Relaxed structures from a DFT study of a proton bound to O at the 180° domain wall on (010) in polar orthorhombic (Pca21) Hf0.5Zr0.5O2

They can include metastable forms and reference structures, such as a clean host or a free molecule. Learned potentials proposed many of the starting structures, and made any amorphous part.

The defect with the wall at one place (HHf28O112Zr28, charge +1), relaxed in r2SCAN+rVV10:
169
Lattice="5.0629 5.2509 0 -5.0629 5.2509 0 0.001 0.0001 35.2089" pbc="T T T"
O -1.216 1.371 0.22
O -3.763 6.505 0.223
O 1.299 6.505 0.223
O -1.216 6.622 0.22
Hf 0.076 2.805 1.15
Zr -2.456 5.074 1.157
Zr 2.606 5.074 1.157
Hf 0.077 8.056 1.15
O -3.109 3.272 2.102
O 1.954 3.272 2.103
O -0.567 4.559 2.131
O -0.567 9.81 2.131
O -0.553 1.935 2.878
O -3.095 5.9 2.904
O 1.967 5.901 2.903
O -0.553 7.186 2.878
Hf 0.102 0.176 3.847
Hf 0.102 5.427 3.847
Zr -2.429 7.708 3.841
Zr 2.634 7.708 3.841
O -1.159 3.866 4.815
O -3.705 4.017 4.813
O 1.358 4.017 4.813
O -1.159 9.117 4.815
O -1.153 1.238 5.226
O -1.153 6.488 5.226
O -3.7 6.647 5.228
O 1.363 6.646 5.228
Hf 0.1 2.801 6.171
Zr -2.431 5.089 6.179
Zr 2.632 5.089 6.179
Hf 0.1 8.052 6.173
O -3.123 3.3 7.16
O 1.939 3.3 7.159
O -0.579 4.544 7.187
O -0.579 9.795 7.186
O -0.568 1.925 7.89
O -3.108 5.922 7.917
O 1.956 5.921 7.918
O -0.566 7.177 7.891
Hf 0.114 0.182 8.868
Hf 0.115 5.429 8.869
Zr -2.417 7.72 8.861
Zr 2.648 7.719 8.86
O -1.147 3.863 9.857
O -3.694 4.031 9.855
O 1.369 4.03 9.855
O -1.147 9.121 9.856
O -1.131 1.238 10.262
O -1.132 6.492 10.257
O -3.68 6.66 10.257
O 1.385 6.661 10.259
Hf 0.116 2.804 11.206
Zr -2.413 5.099 11.202
Zr 2.646 5.098 11.205
Hf 0.119 8.063 11.189
O -3.113 3.313 12.204
O 1.957 3.306 12.197
O -0.557 4.554 12.215
O -0.569 9.797 12.233
O -0.551 1.933 12.943
O -3.092 5.925 12.946
O -0.546 7.188 12.922
O 1.973 5.932 12.954
Hf 0.132 0.18 13.905
Hf 0.124 5.452 13.887
Zr -2.378 7.721 13.877
Zr 2.649 7.724 13.892
O -1.137 3.894 14.857
O -3.678 4.041 14.917
O 1.386 4.039 14.869
O -1.134 9.13 14.91
O -1.11 1.265 15.335
O -1.114 6.495 15.3
O -3.65 6.668 15.273
O 1.395 6.667 15.3
Hf 0.161 2.846 16.107
Zr -2.397 5.102 16.268
Zr 2.652 5.099 16.262
Hf 0.129 8.063 16.251
O 1.958 3.301 17.23
O -3.108 3.306 17.268
O -0.532 4.52 17.252
O -0.569 9.843 17.285
O -0.476 1.996 17.989
O -3.101 5.905 17.997
O 1.976 5.937 17.999
O -0.542 7.179 17.969
H -0.181 2.736 18.552
Hf -4.935 5.343 19.017
Hf 0.102 5.425 18.965
Zr -2.411 7.697 18.952
Zr 2.524 7.703 19.015
O -1.138 3.799 19.886
O 1.362 4.004 19.904
O -1.143 9.069 19.949
O -3.7 3.999 19.959
O -1.169 6.45 20.326
O 3.887 6.453 20.284
O -3.717 6.633 20.324
O 1.326 6.621 20.361
Hf 0.104 2.769 21.338
Zr 2.627 5.06 21.326
Zr -2.42 5.074 21.352
Hf 0.078 8.021 21.36
O -3.109 3.255 22.258
O 1.952 3.255 22.253
O -0.565 4.538 22.27
O -0.572 9.792 22.286
O -0.601 1.9 23.012
O -3.143 5.887 23.041
O 1.922 5.882 23.041
O -0.611 7.148 23.028
Hf 0.049 0.157 24.035
Hf 0.055 5.405 24.034
Zr -2.485 7.685 24.034
Zr 2.581 7.68 24.025
O 1.27 3.859 24.936
O -1.245 3.983 24.932
O 3.816 3.984 24.938
O 1.27 9.109 24.934
O 1.298 1.351 25.379
O -1.217 6.492 25.387
O 3.847 6.493 25.384
O 1.297 6.6 25.378
Hf 0.01 2.789 26.34
Zr -2.518 5.057 26.348
Hf 0.011 8.04 26.338
Zr 2.544 5.059 26.35
O -1.867 3.252 27.264
O 0.653 4.549 27.292
O -1.868 8.504 27.265
O 0.654 9.8 27.292
O 0.658 1.916 28.042
O 0.658 7.167 28.041
O -1.863 5.888 28.069
O 3.202 5.89 28.068
Hf 0.008 0.162 29.038
Hf 0.006 5.413 29.038
Zr -2.525 7.694 29.033
Zr 2.538 7.694 29.034
O 1.262 3.855 29.972
O -1.255 3.999 29.97
O 3.808 3.999 29.97
O 1.263 9.106 29.972
O -1.245 1.373 30.395
O -3.792 6.482 30.393
O 1.271 6.482 30.393
O -1.245 6.623 30.396
Hf 0.008 2.792 31.358
Zr -2.523 5.071 31.367
Zr 2.54 5.071 31.367
Hf 0.008 8.043 31.358
O -1.859 3.265 32.297
O 0.659 4.555 32.321
O -1.859 8.516 32.297
O 0.659 9.806 32.322
O 0.677 1.929 33.072
O -1.846 5.891 33.101
O 3.217 5.891 33.101
O 0.677 7.18 33.072
Hf 0.034 0.177 34.056
Hf 0.034 5.428 34.056
Zr -2.496 7.696 34.051
Zr 2.567 7.697 34.051
O -1.188 3.879 34.98
O -3.735 3.997 34.981
O 1.328 3.997 34.981
O -1.189 9.13 34.98
